Monoclinic Lu6Te2S from first principles

Lu6Te2S was modelled from Sc6Te2S (C2/m; itself a constructed crystal) by replacing Sc by In, then replacing In by Lu.

Method
We optimised the atoms and lattice with plane-wave r2SCAN in VASP, keeping the symmetry. For comparison we relaxed it with PBEsol (GPAW) and the machine-learned potential PET-MAD-S 1.6.

Computing times, on virtual CPUs of a shared Intel Xeon server
Method | k-points | One run
r2SCAN (VASP) | 8×8×4 | not given
r2SCAN (GPAW) | 8×8×4 | 29 min on 8 CPUs
PBEsol (GPAW) | 8×8×4 | 7.9 min on 8 CPUs
MS0 (VASP) | 8×8×4 | not given
PET-MAD-S 1.6 | n/a | under 1 s on 1 CPU
One run is the wall time to compute the 9-atom cell from scratch, at fixed geometry with those k-points, plus any analysis of its bands, orbitals and charges, which differs between methods.

The cell's proportions changed by 31% as it relaxed. The formation energy's elemental references include the S8 molecule. The density of states is a broadened average over interpolated bands, and can be 20% or more from the value at the Fermi level itself.

Structure
{"space_group": "C2/m (No. 12)", "abc_angstrom": [14.68, 3.829, 9.307], "angles": [90, 106.81, 90], "sites": [["S", "2a", 0, 0, 0], ["Lu", "4i", 0.0088, 0, 0.2988], ["Lu", "4i", 0.6409, 0, 0.0055], ["Lu", "4i", 0.3261, 0, 0.3396], ["Te", "4i", 0.3315, 0, 0.666]]}

Stability
At 0 K, PET-MAD-S 1.6 finds no imaginary vibration in a supercell of 36 atoms.

Properties
Property | Method and value
Formation energy (eV/atom) | r2SCAN gives −0.951, PBEsol gives −0.829, PET-MAD-S 1.6 gives −0.974
Volume per atom (Å³) | r2SCAN gives 27.82, PBEsol gives 26.53, PET-MAD-S 1.6 gives 27.25
Bulk modulus (GPa) | PET-MAD-S 1.6 gives 61
Density of states at E_F (states/eV per atom) | r2SCAN gives 1.03, PBEsol gives 1.06

It has no band gap in r2SCAN, and the states at the Fermi level are mainly Lu d.